Relaxed structures: Ti3S2Te4

Hydrostatic pressure was applied to Ti3S2Te4. The atoms and the lattice relaxed at each pressure.

Ti3S2Te4 (P3m1), relaxed in r2SCAN+rVV10 (our DFT code):
{"group": "P3m1", "cell": {"a": 3.643, "c": 19.427}, "sites": [["S", "1a", 0, 0, 0.0553], ["S", "1a", 0, 0, 0.7333], ["Te", "1a", 0, 0, 0.3993], ["Te", "1c", "2/3", "1/3", 0.2179], ["Te", "1c", "2/3", "1/3", 0.5769], ["Te", "1c", "2/3", "1/3", 0.8989], ["Ti", "1b", "1/3", "2/3", 0.3087], ["Ti", "1b", "1/3", "2/3", 0.6719], ["Ti", "1b", "1/3", "2/3", 0.994]]}

Ti3S2Te4 (P3m1), relaxed in BEEF-vdW (VASP):
{"group": "P3m1", "cell": {"a": 3.667, "c": 20.392}, "sites": [["S", "1a", 0, 0, 0.0535], ["S", "1a", 0, 0, 0.7274], ["Te", "1a", 0, 0, 0.3977], ["Te", "1c", "2/3", "1/3", 0.2224], ["Te", "1c", "2/3", "1/3", 0.5771], ["Te", "1c", "2/3", "1/3", 0.9032], ["Ti", "1b", "1/3", "2/3", 0.3102], ["Ti", "1b", "1/3", "2/3", 0.6693], ["Ti", "1b", "1/3", "2/3", 0.9955]]}

Ti3S2Te4 (P3m1), relaxed in LDA (Quantum ESPRESSO):
{"group": "P3m1", "cell": {"a": 3.546, "c": 18.613}, "sites": [["S", "1a", 0, 0, 0.0591], ["S", "1a", 0, 0, 0.7366], ["Te", "1a", 0, 0, 0.4047], ["Te", "1c", "2/3", "1/3", 0.2143], ["Te", "1c", "2/3", "1/3", 0.5721], ["Te", "1c", "2/3", "1/3", 0.8944], ["Ti", "1b", "1/3", "2/3", 0.31], ["Ti", "1b", "1/3", "2/3", 0.6713], ["Ti", "1b", "1/3", "2/3", 0.9939]]}

Ti3S2Te4 (P3m1), at 2 GPa, relaxed in r2SCAN+rVV10 (our DFT code):
{"group": "P3m1", "cell": {"a": 3.606, "c": 18.76}, "sites": [["S", "1a", 0, 0, 0.058], ["S", "1a", 0, 0, 0.736], ["Te", "1a", 0, 0, 0.4033], ["Te", "1c", "2/3", "1/3", 0.2153], ["Te", "1c", "2/3", "1/3", 0.5735], ["Te", "1c", "2/3", "1/3", 0.8954], ["Ti", "1b", "1/3", "2/3", 0.3095], ["Ti", "1b", "1/3", "2/3", 0.6716], ["Ti", "1b", "1/3", "2/3", 0.9936]]}

Ti3S2Te4 (P3m1), at 2 GPa, relaxed in rVV10 (our DFT code):
{"group": "P3m1", "cell": {"a": 3.642, "c": 18.84}, "sites": [["S", "1a", 0, 0, 0.0582], ["S", "1a", 0, 0, 0.7369], ["Te", "1a", 0, 0, 0.4042], ["Te", "1c", "2/3", "1/3", 0.214], ["Te", "1c", "2/3", "1/3", 0.5729], ["Te", "1c", "2/3", "1/3", 0.8942], ["Ti", "1b", "1/3", "2/3", 0.3094], ["Ti", "1b", "1/3", "2/3", 0.6725], ["Ti", "1b", "1/3", "2/3", 0.994]]}

Ti3S2Te4 (P3m1), at 2 GPa, relaxed in BEEF-vdW (VASP):
{"group": "P3m1", "cell": {"a": 3.619, "c": 19.188}, "sites": [["S", "1a", 0, 0, 0.057], ["S", "1a", 0, 0, 0.7353], ["Te", "1a", 0, 0, 0.4022], ["Te", "1c", "2/3", "1/3", 0.2155], ["Te", "1c", "2/3", "1/3", 0.5746], ["Te", "1c", "2/3", "1/3", 0.8963], ["Ti", "1b", "1/3", "2/3", 0.3091], ["Ti", "1b", "1/3", "2/3", 0.6722], ["Ti", "1b", "1/3", "2/3", 0.994]]}

Ti3S2Te4 (P3m1), at 2 GPa, relaxed in LDA (SIESTA):
{"group": "P3m1", "cell": {"a": 3.528, "c": 18.269}, "sites": [["S", "1a", 0, 0, 0.0611], ["S", "1a", 0, 0, 0.7399], ["Te", "1a", 0, 0, 0.4068], ["Te", "1c", "2/3", "1/3", 0.211], ["Te", "1c", "2/3", "1/3", 0.5707], ["Te", "1c", "2/3", "1/3", 0.8915], ["Ti", "1b", "1/3", "2/3", 0.3094], ["Ti", "1b", "1/3", "2/3", 0.6724], ["Ti", "1b", "1/3", "2/3", 0.9935]]}

Ti3S2Te4 (P3m1), at 4 GPa, relaxed in r2SCAN+rVV10 (our DFT code):
{"group": "P3m1", "cell": {"a": 3.572, "c": 18.363}, "sites": [["S", "1a", 0, 0, 0.0598], ["S", "1a", 0, 0, 0.7379], ["Te", "1a", 0, 0, 0.4057], ["Te", "1c", "2/3", "1/3", 0.2136], ["Te", "1c", "2/3", "1/3", 0.5713], ["Te", "1c", "2/3", "1/3", 0.8932], ["Ti", "1b", "1/3", "2/3", 0.31], ["Ti", "1b", "1/3", "2/3", 0.6713], ["Ti", "1b", "1/3", "2/3", 0.9934]]}

Ti3S2Te4 (P3m1), at 4 GPa, relaxed in rVV10 (our DFT code):
{"group": "P3m1", "cell": {"a": 3.605, "c": 18.486}, "sites": [["S", "1a", 0, 0, 0.06], ["S", "1a", 0, 0, 0.7387], ["Te", "1a", 0, 0, 0.4063], ["Te", "1c", "2/3", "1/3", 0.2124], ["Te", "1c", "2/3", "1/3", 0.571], ["Te", "1c", "2/3", "1/3", 0.8923], ["Ti", "1b", "1/3", "2/3", 0.3097], ["Ti", "1b", "1/3", "2/3", 0.6722], ["Ti", "1b", "1/3", "2/3", 0.9937]]}

Ti3S2Te4 (P3m1), at 4 GPa, relaxed in BEEF-vdW (VASP):
{"group": "P3m1", "cell": {"a": 3.58, "c": 18.72}, "sites": [["S", "1a", 0, 0, 0.0591], ["S", "1a", 0, 0, 0.7377], ["Te", "1a", 0, 0, 0.405], ["Te", "1c", "2/3", "1/3", 0.2134], ["Te", "1c", "2/3", "1/3", 0.5723], ["Te", "1c", "2/3", "1/3", 0.8936], ["Ti", "1b", "1/3", "2/3", 0.3095], ["Ti", "1b", "1/3", "2/3", 0.6721], ["Ti", "1b", "1/3", "2/3", 0.9936]]}

Ti3S2Te4 (P3m1), at 4 GPa, relaxed in LDA (SIESTA):
{"group": "P3m1", "cell": {"a": 3.498, "c": 17.996}, "sites": [["S", "1a", 0, 0, 0.0626], ["S", "1a", 0, 0, 0.7417], ["Te", "1a", 0, 0, 0.4083], ["Te", "1c", "2/3", "1/3", 0.2095], ["Te", "1c", "2/3", "1/3", 0.5695], ["Te", "1c", "2/3", "1/3", 0.8899], ["Ti", "1b", "1/3", "2/3", 0.3095], ["Ti", "1b", "1/3", "2/3", 0.6723], ["Ti", "1b", "1/3", "2/3", 0.9932]]}

Ti3S2Te4 (P3m1), at 6 GPa, relaxed in r2SCAN+rVV10 (our DFT code):
{"group": "P3m1", "cell": {"a": 3.543, "c": 18.065}, "sites": [["S", "1a", 0, 0, 0.0613], ["S", "1a", 0, 0, 0.7393], ["Te", "1a", 0, 0, 0.4077], ["Te", "1c", "2/3", "1/3", 0.2124], ["Te", "1c", "2/3", "1/3", 0.5696], ["Te", "1c", "2/3", "1/3", 0.8916], ["Ti", "1b", "1/3", "2/3", 0.3104], ["Ti", "1b", "1/3", "2/3", 0.6709], ["Ti", "1b", "1/3", "2/3", 0.9931]]}

Ti3S2Te4 (P3m1), at 6 GPa, relaxed in rVV10 (our DFT code):
{"group": "P3m1", "cell": {"a": 3.572, "c": 18.228}, "sites": [["S", "1a", 0, 0, 0.0615], ["S", "1a", 0, 0, 0.7402], ["Te", "1a", 0, 0, 0.4079], ["Te", "1c", "2/3", "1/3", 0.2111], ["Te", "1c", "2/3", "1/3", 0.5697], ["Te", "1c", "2/3", "1/3", 0.8908], ["Ti", "1b", "1/3", "2/3", 0.31], ["Ti", "1b", "1/3", "2/3", 0.6719], ["Ti", "1b", "1/3", "2/3", 0.9934]]}

Ti3S2Te4 (P3m1), at 6 GPa, relaxed in BEEF-vdW (VASP):
{"group": "P3m1", "cell": {"a": 3.544, "c": 18.405}, "sites": [["S", "1a", 0, 0, 0.0608], ["S", "1a", 0, 0, 0.7394], ["Te", "1a", 0, 0, 0.407], ["Te", "1c", "2/3", "1/3", 0.2119], ["Te", "1c", "2/3", "1/3", 0.5705], ["Te", "1c", "2/3", "1/3", 0.8918], ["Ti", "1b", "1/3", "2/3", 0.3099], ["Ti", "1b", "1/3", "2/3", 0.6717], ["Ti", "1b", "1/3", "2/3", 0.9933]]}

Ti3S2Te4 (P3m1), at 6 GPa, relaxed in LDA (Quantum ESPRESSO):
{"group": "P3m1", "cell": {"a": 3.452, "c": 17.629}, "sites": [["S", "1a", 0, 0, 0.0644], ["S", "1a", 0, 0, 0.7426], ["Te", "1a", 0, 0, 0.4109], ["Te", "1c", "2/3", "1/3", 0.2094], ["Te", "1c", "2/3", "1/3", 0.5669], ["Te", "1c", "2/3", "1/3", 0.8882], ["Ti", "1b", "1/3", "2/3", 0.3107], ["Ti", "1b", "1/3", "2/3", 0.6705], ["Ti", "1b", "1/3", "2/3", 0.9926]]}
